Relaxed structures from a DFT study of the Ti-terminated C49 TiSi2(010) / 8 F atoms per nm² / Si2-terminated C49 TiSi2(010) junction

They can include metastable forms and reference structures, such as a clean host or a free molecule. Learned potentials proposed many of the starting structures, and made any amorphous part.

One of the parted halves (F3Si30Ti19), relaxed in r2SCAN with the first 20 atoms held:
52
Lattice="7.9037 0 0 0.0685 7.9546 0 0 0 39" pbc="T T F"
Ti 6.33 0.795 6.5
Ti 3.182 2.386 6.5
Ti 0.034 3.977 6.5
Ti 4.79 5.568 6.5
Ti 1.642 7.159 6.5
Si 3.952 0 7.106
Si 0.804 1.591 7.106
Si 5.56 3.182 7.106
Si 2.412 4.773 7.106
Si 7.168 6.364 7.106
Si 0 0 8.683
Si 4.756 1.591 8.683
Si 1.608 3.182 8.683
Si 6.364 4.773 8.683
Si 3.216 6.364 8.683
Ti 2.378 0.795 9.289
Ti 7.134 2.386 9.289
Ti 3.986 3.977 9.289
Ti 0.838 5.568 9.289
Ti 5.594 7.159 9.289
Si 3.949 0.001 11.287
Si 6.327 0.794 11.264
Si 0.804 1.589 11.295
Si 3.181 2.386 11.266
Si 5.562 3.182 11.289
Si 0.037 3.975 11.259
Si 2.414 4.77 11.283
Si 4.792 5.569 11.263
Si 7.166 6.363 11.289
Si 1.647 7.159 11.262
Ti 0.001 0.006 13.26
Ti 4.764 1.604 13.26
Ti 1.611 3.182 13.264
Ti 6.362 4.763 13.27
Ti 3.211 6.355 13.253
Si 2.408 0.777 13.942
Si 7.14 2.369 13.917
Si 3.984 3.98 13.944
Si 0.835 5.572 13.865
Si 5.562 7.183 13.926
Si 6.254 0.8 15.517
Si 3.242 2.314 15.503
Si 7.937 3.983 15.476
Si 4.741 5.644 15.505
Si 1.69 7.14 15.483
Ti 7.168 6.375 15.809
Ti 0.806 1.569 16.07
Ti 5.57 3.229 16.089
Ti 2.395 4.738 16.073
F 0.816 1.576 17.836
F 2.44 4.771 17.838
F 5.571 3.202 17.854

One of the parted halves (F2Si41Ti19), relaxed in r2SCAN with the first 20 atoms held:
62
Lattice="7.9037 0 0 0.0685 7.9546 0 0 0 39" pbc="T T F"
Si 6.05 0.317 28.643
Si 2.903 1.908 28.643
Si 7.658 3.499 28.643
Si 4.511 5.09 28.643
Si 1.363 6.681 28.643
Si 0.525 1.113 28.651
Si 5.28 2.704 28.651
Si 2.133 4.295 28.651
Si 6.889 5.886 28.651
Si 3.741 7.476 28.651
Ti 4.476 1.113 30.631
Ti 1.329 2.704 30.631
Ti 6.085 4.295 30.631
Ti 2.937 5.886 30.631
Ti 7.693 7.476 30.631
Si 2.098 0.317 31.237
Si 6.854 1.908 31.237
Si 3.707 3.499 31.237
Si 0.559 5.09 31.237
Si 5.315 6.681 31.237
Si 1.957 0.305 17.752
Si 3.671 3.823 17.849
Si 3.114 6.145 18.042
F 6.708 1.779 18.845
F 0.154 4.23 19.03
Si 2.934 1.978 19.11
Si 4.703 5.351 19.512
Si 1.567 6.897 19.715
Ti 5.288 2.799 19.841
Ti 0.431 1.188 19.868
Ti 2.03 4.384 19.925
Ti 7.135 5.694 20.016
Si 4.453 1.086 21.702
Si 2.079 0.303 21.812
Si 2.96 5.882 21.846
Si 5.301 6.677 21.758
Si 6.826 1.916 21.92
Si 1.291 2.702 21.854
Si 3.696 3.492 21.869
Si 6.118 4.272 21.895
Si 7.649 7.492 21.862
Si 0.579 5.071 22.019
Ti 2.904 1.888 23.837
Ti 6.035 0.316 23.877
Ti 7.658 3.48 23.94
Ti 4.514 5.104 23.865
Ti 1.379 6.703 23.88
Si 5.265 2.702 24.44
Si 6.89 5.892 24.439
Si 0.525 1.108 24.459
Si 2.147 4.292 24.459
Si 3.746 7.476 24.484
Si 4.479 1.12 26.044
Si 1.336 2.697 26.043
Si 6.077 4.299 26.029
Si 7.689 7.476 26.038
Si 2.938 5.881 26.051
Ti 3.707 3.495 26.647
Ti 0.558 5.091 26.648
Ti 2.1 0.316 26.65
Ti 6.856 1.91 26.653
Ti 5.313 6.681 26.653

One of the parted halves (FSi33Ti19), relaxed in r2SCAN with the first 20 atoms held:
53
Lattice="7.9037 0 0 0.0685 7.9546 0 0 0 39" pbc="T T F"
Ti 6.33 0.795 6.5
Ti 3.182 2.386 6.5
Ti 0.034 3.977 6.5
Ti 4.79 5.568 6.5
Ti 1.642 7.159 6.5
Si 3.952 0 7.106
Si 0.804 1.591 7.106
Si 5.56 3.182 7.106
Si 2.412 4.773 7.106
Si 7.168 6.364 7.106
Si 0 0 8.683
Si 4.756 1.591 8.683
Si 1.608 3.182 8.683
Si 6.364 4.773 8.683
Si 3.216 6.364 8.683
Ti 2.378 0.795 9.289
Ti 7.134 2.386 9.289
Ti 3.986 3.977 9.289
Ti 0.838 5.568 9.289
Ti 5.594 7.159 9.289
Si 6.328 0.789 11.275
Si 0.799 1.598 11.292
Si 3.18 2.391 11.26
Si 5.563 3.181 11.301
Si 0.037 3.979 11.277
Si 2.413 4.78 11.295
Si 4.797 5.569 11.275
Si 7.166 6.359 11.295
Si 1.636 7.163 11.266
Si 4.023 7.953 11.291
Ti 7.957 7.948 13.243
Ti 4.756 1.582 13.261
Ti 1.604 3.199 13.257
Ti 6.389 4.764 13.281
Ti 3.216 6.362 13.261
Si 2.348 0.761 13.848
Si 4.022 4.036 13.934
Si 7.128 2.36 13.991
Si 0.84 5.57 13.967
Si 5.59 7.172 14.017
Si 3.182 2.339 15.284
Si 1.694 7.191 15.506
Si 6.294 0.79 15.644
Si 7.904 3.98 15.591
Si 4.77 5.67 15.634
Ti 0.873 1.615 15.994
Ti 5.465 3.171 15.969
Ti 2.475 4.736 15.986
Ti 7.2 6.378 16.164
Si 4.158 0.934 17.144
Si 3.184 6.816 17.396
Si 2.917 2.826 17.605
F 7.153 6.418 17.95

One of the parted halves (F4Si38Ti19), relaxed in r2SCAN with the first 20 atoms held:
61
Lattice="7.9037 0 0 0.0685 7.9546 0 0 0 39" pbc="T T F"
Si 6.05 0.317 28.643
Si 2.903 1.908 28.643
Si 7.658 3.499 28.643
Si 4.511 5.09 28.643
Si 1.363 6.681 28.643
Si 0.525 1.113 28.651
Si 5.28 2.704 28.651
Si 2.133 4.295 28.651
Si 6.889 5.886 28.651
Si 3.741 7.476 28.651
Ti 4.476 1.113 30.631
Ti 1.329 2.704 30.631
Ti 6.085 4.295 30.631
Ti 2.937 5.886 30.631
Ti 7.693 7.476 30.631
Si 2.098 0.317 31.237
Si 6.854 1.908 31.237
Si 3.707 3.499 31.237
Si 0.559 5.09 31.237
Si 5.315 6.681 31.237
Si 2.762 2.275 18.672
F 6.192 4.165 18.81
F 0.72 5.002 18.773
F 6.709 1.712 18.908
F 7.728 7.337 18.971
Si 4.215 6.17 19.715
Ti 6.947 5.709 19.778
Si 3.36 0.45 19.873
Ti 0.463 1.095 19.866
Ti 5.228 2.737 19.861
Ti 2.134 4.357 19.922
Si 1.302 2.724 21.802
Si 5.348 6.609 21.847
Si 2.038 0.355 21.901
Si 4.497 1.161 21.892
Si 6.865 1.909 21.866
Si 3.702 3.508 21.874
Si 6.088 4.26 21.897
Si 0.546 5.091 21.87
Si 2.954 5.846 21.867
Si 7.685 7.463 21.866
Ti 6.022 0.3 23.833
Ti 1.379 6.694 23.847
Ti 2.895 1.915 23.859
Ti 7.658 3.494 23.883
Ti 4.524 5.089 23.889
Si 2.136 4.298 24.448
Si 0.514 1.111 24.459
Si 5.278 2.7 24.477
Si 6.893 5.883 24.477
Si 3.741 7.478 24.5
Si 1.328 2.706 26.036
Si 4.477 1.114 26.067
Si 6.085 4.293 26.059
Si 2.934 5.879 26.057
Si 7.691 7.48 26.053
Ti 2.096 0.318 26.646
Ti 6.854 1.907 26.647
Ti 3.707 3.498 26.646
Ti 0.56 5.093 26.643
Ti 5.315 6.68 26.651

One of the parted halves (Si34Ti19), relaxed in r2SCAN with the first 20 atoms held:
53
Lattice="7.9037 0 0 0.0685 7.9546 0 0 0 39" pbc="T T F"
Ti 6.33 0.795 6.5
Ti 3.182 2.386 6.5
Ti 0.034 3.977 6.5
Ti 4.79 5.568 6.5
Ti 1.642 7.159 6.5
Si 3.952 0 7.106
Si 0.804 1.591 7.106
Si 5.56 3.182 7.106
Si 2.412 4.773 7.106
Si 7.168 6.364 7.106
Si 0 0 8.683
Si 4.756 1.591 8.683
Si 1.608 3.182 8.683
Si 6.364 4.773 8.683
Si 3.216 6.364 8.683
Ti 2.378 0.795 9.289
Ti 7.134 2.386 9.289
Ti 3.986 3.977 9.289
Ti 0.838 5.568 9.289
Ti 5.594 7.159 9.289
Si 6.336 0.792 11.27
Si 0.805 1.593 11.299
Si 3.176 2.384 11.268
Si 5.564 3.181 11.294
Si 7.937 3.98 11.277
Si 2.407 4.769 11.299
Si 4.793 5.566 11.266
Si 7.17 6.361 11.304
Si 1.641 7.163 11.27
Si 4.02 7.954 11.288
Ti 7.895 0.005 13.253
Ti 4.773 1.593 13.256
Ti 1.591 3.192 13.28
Ti 6.374 4.766 13.273
Ti 3.212 6.347 13.269
Si 2.366 0.718 13.949
Si 3.99 3.965 13.916
Si 5.603 7.213 13.931
Si 7.129 2.376 13.975
Si 0.845 5.602 14.01
Si 3.313 2.232 15.375
Si 4.706 5.685 15.371
Si 7.912 3.985 15.548
Si 6.256 0.811 15.601
Si 1.809 7.153 15.729
Ti 0.877 1.599 15.964
Ti 5.502 3.274 16.021
Ti 2.426 4.654 16.014
Ti 7.134 6.373 15.976
Si 3.073 2.715 17.631
Si 5.197 5.403 17.621
Si 2.199 0.543 17.837
Si 3.038 6.346 17.791

One of the parted halves (F5Si37Ti19), relaxed in r2SCAN with the first 20 atoms held:
61
Lattice="7.9037 0 0 0.0685 7.9546 0 0 0 39" pbc="T T F"
Si 6.05 0.317 28.643
Si 2.903 1.908 28.643
Si 7.658 3.499 28.643
Si 4.511 5.09 28.643
Si 1.363 6.681 28.643
Si 0.525 1.113 28.651
Si 5.28 2.704 28.651
Si 2.133 4.295 28.651
Si 6.889 5.886 28.651
Si 3.741 7.476 28.651
Ti 4.476 1.113 30.631
Ti 1.329 2.704 30.631
Ti 6.085 4.295 30.631
Ti 2.937 5.886 30.631
Ti 7.693 7.476 30.631
Si 2.098 0.317 31.237
Si 6.854 1.908 31.237
Si 3.707 3.499 31.237
Si 0.559 5.09 31.237
Si 5.315 6.681 31.237
F 6.475 6.946 18.452
F 0.92 3.061 18.836
F 3.897 4.021 18.9
F 6.592 1.618 18.973
F 6.441 4.245 18.965
Si 1.896 6.804 19.607
Si 3.164 0.964 19.67
Ti 5.255 2.791 19.796
Ti 7.005 5.92 19.814
Ti 0.542 1.327 19.912
Ti 2.182 4.115 19.901
Si 5.318 6.671 21.737
Si 2.073 0.352 21.828
Si 4.468 1.112 21.806
Si 2.947 5.918 21.788
Si 7.666 7.518 21.817
Si 6.848 1.94 21.896
Si 1.312 2.726 21.938
Si 3.716 3.496 21.919
Si 6.074 4.311 21.899
Si 0.568 5.079 21.858
Ti 1.379 6.68 23.834
Ti 6.027 0.308 23.852
Ti 2.918 1.91 23.878
Ti 7.649 3.5 23.91
Ti 4.514 5.101 23.885
Si 6.891 5.89 24.433
Si 0.526 1.108 24.463
Si 5.277 2.705 24.478
Si 2.135 4.299 24.463
Si 3.744 7.472 24.484
Si 1.332 2.702 26.046
Si 6.087 4.303 26.044
Si 7.694 7.47 26.034
Si 4.478 1.113 26.056
Si 2.934 5.883 26.053
Ti 2.097 0.317 26.649
Ti 6.854 1.906 26.648
Ti 0.557 5.091 26.648
Ti 3.705 3.5 26.653
Ti 5.314 6.683 26.651

One of the parted halves (FSi33Ti19), relaxed in r2SCAN with the first 20 atoms held:
53
Lattice="7.9037 0 0 0.0685 7.9546 0 0 0 39" pbc="T T F"
Ti 6.33 0.795 6.5
Ti 3.182 2.386 6.5
Ti 0.034 3.977 6.5
Ti 4.79 5.568 6.5
Ti 1.642 7.159 6.5
Si 3.952 0 7.106
Si 0.804 1.591 7.106
Si 5.56 3.182 7.106
Si 2.412 4.773 7.106
Si 7.168 6.364 7.106
Si 0 0 8.683
Si 4.756 1.591 8.683
Si 1.608 3.182 8.683
Si 6.364 4.773 8.683
Si 3.216 6.364 8.683
Ti 2.378 0.795 9.289
Ti 7.134 2.386 9.289
Ti 3.986 3.977 9.289
Ti 0.838 5.568 9.289
Ti 5.594 7.159 9.289
Si 6.332 0.787 11.273
Si 0.804 1.595 11.293
Si 3.18 2.387 11.265
Si 5.565 3.184 11.293
Si 0.035 3.984 11.275
Si 2.409 4.775 11.298
Si 4.794 5.568 11.274
Si 7.165 6.365 11.3
Si 1.638 7.162 11.269
Si 4.025 7.95 11.291
Ti 4.777 1.579 13.246
Ti 1.606 3.196 13.26
Ti 6.39 4.786 13.274
Ti 3.209 6.348 13.278
Ti 7.94 7.953 13.259
Si 2.357 0.724 13.876
Si 7.143 2.398 13.945
Si 4.012 4.018 13.938
Si 0.847 5.591 14.002
Si 5.563 7.169 14.029
Si 3.307 2.234 15.289
Si 6.287 0.833 15.561
Si 7.895 4.016 15.585
Si 4.731 5.657 15.624
Si 1.777 7.187 15.632
Ti 0.88 1.669 15.925
Ti 5.507 3.213 15.925
Ti 2.437 4.628 16.005
Ti 7.175 6.404 16.171
Si 3.209 2.682 17.551
Si 3.001 6.393 17.591
Si 2.194 0.576 17.778
F 7.003 6.419 17.945

One of the parted halves (F4Si38Ti19), relaxed in r2SCAN with the first 20 atoms held:
61
Lattice="7.9037 0 0 0.0685 7.9546 0 0 0 39" pbc="T T F"
Si 6.05 0.317 28.643
Si 2.903 1.908 28.643
Si 7.658 3.499 28.643
Si 4.511 5.09 28.643
Si 1.363 6.681 28.643
Si 0.525 1.113 28.651
Si 5.28 2.704 28.651
Si 2.133 4.295 28.651
Si 6.889 5.886 28.651
Si 3.741 7.476 28.651
Ti 4.476 1.113 30.631
Ti 1.329 2.704 30.631
Ti 6.085 4.295 30.631
Ti 2.937 5.886 30.631
Ti 7.693 7.476 30.631
Si 2.098 0.317 31.237
Si 6.854 1.908 31.237
Si 3.707 3.499 31.237
Si 0.559 5.09 31.237
Si 5.315 6.681 31.237
Si 2.767 2.272 18.671
F 6.19 4.165 18.81
F 0.72 4.996 18.774
F 6.717 1.713 18.905
F 7.728 7.336 18.972
Si 4.214 6.167 19.717
Ti 6.948 5.707 19.778
Si 3.365 0.448 19.875
Ti 0.467 1.093 19.866
Ti 5.232 2.734 19.861
Ti 2.137 4.353 19.922
Si 1.305 2.722 21.803
Si 5.351 6.608 21.847
Si 2.04 0.352 21.902
Si 4.5 1.16 21.894
Si 6.868 1.908 21.866
Si 3.704 3.506 21.873
Si 6.09 4.258 21.896
Si 0.548 5.089 21.87
Si 2.957 5.844 21.867
Si 7.688 7.461 21.866
Ti 6.025 0.298 23.834
Ti 1.381 6.692 23.847
Ti 2.896 1.913 23.86
Ti 7.66 3.493 23.883
Ti 4.526 5.087 23.888
Si 2.138 4.297 24.449
Si 0.516 1.11 24.459
Si 5.28 2.699 24.477
Si 6.896 5.881 24.477
Si 3.743 7.476 24.499
Si 1.329 2.706 26.036
Si 4.478 1.113 26.067
Si 6.087 4.292 26.059
Si 2.935 5.878 26.057
Si 7.692 7.48 26.054
Ti 2.097 0.317 26.647
Ti 6.855 1.906 26.648
Ti 3.708 3.497 26.646
Ti 0.561 5.093 26.643
Ti 5.316 6.679 26.651

One of the parted halves (F3Si30Ti19), relaxed in r2SCAN with the first 20 atoms held:
52
Lattice="7.9037 0 0 0.0685 7.9546 0 0 0 39" pbc="T T F"
Ti 6.33 0.795 6.5
Ti 3.182 2.386 6.5
Ti 0.034 3.977 6.5
Ti 4.79 5.568 6.5
Ti 1.642 7.159 6.5
Si 3.952 0 7.106
Si 0.804 1.591 7.106
Si 5.56 3.182 7.106
Si 2.412 4.773 7.106
Si 7.168 6.364 7.106
Si 0 0 8.683
Si 4.756 1.591 8.683
Si 1.608 3.182 8.683
Si 6.364 4.773 8.683
Si 3.216 6.364 8.683
Ti 2.378 0.795 9.289
Ti 7.134 2.386 9.289
Ti 3.986 3.977 9.289
Ti 0.838 5.568 9.289
Ti 5.594 7.159 9.289
Si 3.949 0.001 11.287
Si 6.326 0.794 11.265
Si 0.803 1.589 11.296
Si 3.181 2.386 11.267
Si 5.562 3.183 11.289
Si 0.037 3.976 11.26
Si 2.413 4.771 11.283
Si 4.791 5.569 11.263
Si 7.165 6.363 11.29
Si 1.647 7.159 11.263
Ti 0 0.007 13.261
Ti 4.763 1.604 13.26
Ti 1.61 3.182 13.265
Ti 6.361 4.764 13.271
Ti 3.21 6.356 13.254
Si 2.407 0.778 13.943
Si 7.139 2.369 13.918
Si 3.984 3.98 13.946
Si 0.834 5.571 13.867
Si 5.561 7.183 13.927
Si 6.253 0.8 15.519
Si 3.241 2.314 15.504
Si 7.936 3.984 15.477
Si 4.739 5.644 15.506
Si 1.689 7.141 15.484
Ti 7.166 6.375 15.811
Ti 0.805 1.569 16.072
Ti 5.57 3.229 16.09
Ti 2.393 4.738 16.074
F 0.814 1.571 17.837
F 2.435 4.766 17.839
F 5.57 3.2 17.855

One of the parted halves (F2Si41Ti19), relaxed in r2SCAN with the first 20 atoms held:
62
Lattice="7.9037 0 0 0.0685 7.9546 0 0 0 39" pbc="T T F"
Si 6.05 0.317 28.643
Si 2.903 1.908 28.643
Si 7.658 3.499 28.643
Si 4.511 5.09 28.643
Si 1.363 6.681 28.643
Si 0.525 1.113 28.651
Si 5.28 2.704 28.651
Si 2.133 4.295 28.651
Si 6.889 5.886 28.651
Si 3.741 7.476 28.651
Ti 4.476 1.113 30.631
Ti 1.329 2.704 30.631
Ti 6.085 4.295 30.631
Ti 2.937 5.886 30.631
Ti 7.693 7.476 30.631
Si 2.098 0.317 31.237
Si 6.854 1.908 31.237
Si 3.707 3.499 31.237
Si 0.559 5.09 31.237
Si 5.315 6.681 31.237
Si 1.96 0.308 17.75
Si 3.674 3.826 17.853
Si 3.118 6.148 18.043
F 6.707 1.785 18.845
F 0.157 4.233 19.027
Si 2.935 1.98 19.111
Si 4.702 5.353 19.518
Si 1.568 6.9 19.715
Ti 5.289 2.8 19.842
Ti 0.43 1.191 19.871
Ti 2.03 4.386 19.926
Ti 7.137 5.695 20.016
Si 4.453 1.086 21.701
Si 2.079 0.303 21.812
Si 2.961 5.884 21.845
Si 5.302 6.676 21.757
Si 6.826 1.917 21.921
Si 1.292 2.703 21.854
Si 3.697 3.493 21.87
Si 6.119 4.273 21.895
Si 7.648 7.494 21.863
Si 0.58 5.072 22.018
Ti 2.904 1.889 23.837
Ti 6.035 0.317 23.877
Ti 7.658 3.482 23.94
Ti 4.515 5.105 23.865
Ti 1.38 6.704 23.88
Si 5.265 2.703 24.44
Si 6.89 5.893 24.44
Si 0.525 1.109 24.459
Si 2.147 4.293 24.46
Si 3.746 7.476 24.484
Si 4.479 1.12 26.044
Si 1.336 2.698 26.043
Si 6.078 4.3 26.029
Si 7.689 7.476 26.039
Si 2.938 5.881 26.051
Ti 3.707 3.496 26.648
Ti 0.559 5.091 26.648
Ti 2.1 0.316 26.651
Ti 6.856 1.911 26.653
Ti 5.313 6.682 26.653

One of the parted halves (F2Si30Ti19), relaxed in r2SCAN with the first 20 atoms held:
51
Lattice="7.9037 0 0 0.0685 7.9546 0 0 0 39" pbc="T T F"
Ti 6.33 0.795 6.5
Ti 3.182 2.386 6.5
Ti 0.034 3.977 6.5
Ti 4.79 5.568 6.5
Ti 1.642 7.159 6.5
Si 3.952 0 7.106
Si 0.804 1.591 7.106
Si 5.56 3.182 7.106
Si 2.412 4.773 7.106
Si 7.168 6.364 7.106
Si 0 0 8.683
Si 4.756 1.591 8.683
Si 1.608 3.182 8.683
Si 6.364 4.773 8.683
Si 3.216 6.364 8.683
Ti 2.378 0.795 9.289
Ti 7.134 2.386 9.289
Ti 3.986 3.977 9.289
Ti 0.838 5.568 9.289
Ti 5.594 7.159 9.289
Si 6.327 0.795 11.27
Si 0.803 1.59 11.3
Si 3.18 2.384 11.269
Si 5.565 3.182 11.291
Si 0.036 3.975 11.261
Si 2.413 4.769 11.286
Si 4.793 5.568 11.265
Si 7.163 6.364 11.291
Si 1.643 7.161 11.267
Si 4.016 7.953 11.292
Ti 0.001 0.011 13.267
Ti 4.76 1.604 13.267
Ti 1.604 3.173 13.26
Ti 6.366 4.765 13.267
Ti 3.209 6.364 13.26
Si 7.136 2.379 13.941
Si 3.993 3.984 13.929
Si 0.832 5.57 13.892
Si 5.561 7.18 13.941
Si 2.406 0.777 13.971
Si 6.251 0.801 15.533
Si 3.225 2.336 15.509
Si 7.934 3.98 15.53
Si 4.724 5.652 15.525
Si 1.701 7.142 15.521
Ti 2.386 4.741 15.822
Ti 7.179 6.372 15.816
Ti 0.804 1.582 16.088
Ti 5.548 3.235 16.102
F 0.82 1.556 17.866
F 5.55 3.217 17.878

One of the parted halves (F3Si41Ti19), relaxed in r2SCAN with the first 20 atoms held:
63
Lattice="7.9037 0 0 0.0685 7.9546 0 0 0 39" pbc="T T F"
Si 6.05 0.317 28.643
Si 2.903 1.908 28.643
Si 7.658 3.499 28.643
Si 4.511 5.09 28.643
Si 1.363 6.681 28.643
Si 0.525 1.113 28.651
Si 5.28 2.704 28.651
Si 2.133 4.295 28.651
Si 6.889 5.886 28.651
Si 3.741 7.476 28.651
Ti 4.476 1.113 30.631
Ti 1.329 2.704 30.631
Ti 6.085 4.295 30.631
Ti 2.937 5.886 30.631
Ti 7.693 7.476 30.631
Si 2.098 0.317 31.237
Si 6.854 1.908 31.237
Si 3.707 3.499 31.237
Si 0.559 5.09 31.237
Si 5.315 6.681 31.237
Si 1.977 0.331 17.765
Si 3.702 3.882 17.847
Si 3.221 6.2 18.024
F 6.839 2.187 18.83
F 0.212 4.523 18.946
F 6.836 7.629 18.995
Si 2.914 2.037 19.059
Si 4.723 5.359 19.552
Ti 0.267 0.96 19.815
Ti 5.296 2.821 19.83
Si 1.83 6.935 19.796
Ti 2.045 4.407 19.904
Ti 7.183 5.937 19.947
Si 4.45 1.092 21.689
Si 2.071 0.323 21.836
Si 1.264 2.698 21.777
Si 5.304 6.69 21.788
Si 6.813 1.909 21.915
Si 3.697 3.494 21.861
Si 6.124 4.297 21.863
Si 2.968 5.873 21.86
Si 0.582 5.081 21.991
Si 7.672 7.493 21.963
Ti 2.897 1.889 23.817
Ti 6.033 0.324 23.9
Ti 7.658 3.484 23.915
Ti 4.522 5.106 23.858
Ti 1.379 6.697 23.892
Si 5.263 2.708 24.432
Si 0.52 1.112 24.474
Si 2.149 4.29 24.45
Si 6.891 5.892 24.453
Si 3.746 7.48 24.482
Si 4.478 1.124 26.044
Si 1.337 2.703 26.042
Si 6.08 4.294 26.03
Si 2.938 5.882 26.048
Si 7.69 7.476 26.051
Ti 3.708 3.498 26.647
Ti 0.56 5.09 26.648
Ti 2.101 0.318 26.651
Ti 6.856 1.913 26.655
Ti 5.31 6.681 26.652

One of the parted halves (F3Si30Ti19, net moment 5.7 μB), relaxed in r2SCAN with the first 20 atoms held:
52
Lattice="7.9037 0 0 0.0685 7.9546 0 0 0 39" pbc="T T F"
Ti 6.33 0.795 6.5
Ti 3.182 2.386 6.5
Ti 0.034 3.977 6.5
Ti 4.79 5.568 6.5
Ti 1.642 7.159 6.5
Si 3.952 0 7.106
Si 0.804 1.591 7.106
Si 5.56 3.182 7.106
Si 2.412 4.773 7.106
Si 7.168 6.364 7.106
Si 0 0 8.683
Si 4.756 1.591 8.683
Si 1.608 3.182 8.683
Si 6.364 4.773 8.683
Si 3.216 6.364 8.683
Ti 2.378 0.795 9.289
Ti 7.134 2.386 9.289
Ti 3.986 3.977 9.289
Ti 0.838 5.568 9.289
Ti 5.594 7.159 9.289
Si 3.95 0.001 11.289
Si 6.327 0.793 11.27
Si 0.805 1.589 11.296
Si 3.181 2.386 11.271
Si 5.562 3.182 11.292
Si 0.036 3.975 11.265
Si 2.413 4.771 11.286
Si 4.791 5.568 11.269
Si 7.165 6.363 11.29
Si 1.646 7.161 11.268
Ti 0.001 0.006 13.256
Ti 4.763 1.603 13.258
Ti 1.61 3.183 13.262
Ti 6.362 4.762 13.266
Ti 3.211 6.356 13.253
Si 2.408 0.778 13.945
Si 7.139 2.367 13.914
Si 3.984 3.982 13.949
Si 0.832 5.574 13.875
Si 5.562 7.181 13.934
Si 6.253 0.803 15.519
Si 3.242 2.315 15.503
Si 0.034 3.976 15.474
Si 4.735 5.645 15.51
Si 1.694 7.143 15.484
Ti 7.168 6.372 15.823
Ti 0.809 1.57 16.071
Ti 5.57 3.228 16.09
Ti 2.391 4.738 16.078
F 0.821 1.562 17.837
F 2.432 4.76 17.843
F 5.567 3.209 17.855
